Relaxed surfaces of TaNbW2S8 (Pmm2)

Miller indices refer to the conventional cell with roughly a = 3.3 Å, b = 13.5 Å, c = 5.7 Å. A slab's termination, or an adsorbate's site, needn't be the most stable one. Unless it was free, the lattice is the bulk crystal's, which may come from another functional.

A (010) slab (1 Nb, 8 S, 1 Ta and 2 W atoms), relaxed in r2SCAN+D4 with the first 4 atoms held:
12
Lattice="3.2596 0 0 0 5.6555 0 0 0 24.2095" pbc="T T F"
S 0 3.744 10.537
S 1.63 0.961 10.568
S 1.63 2.787 13.631
S 0 0.02 13.67
S 1.63 0.961 7.449
S 0 3.742 7.481
Ta 0 0.024 9.01
W 1.63 2.806 9.012
W 1.63 0.959 15.193
Nb 0 3.727 15.195
S 0 0.022 16.722
S 1.63 2.786 16.761
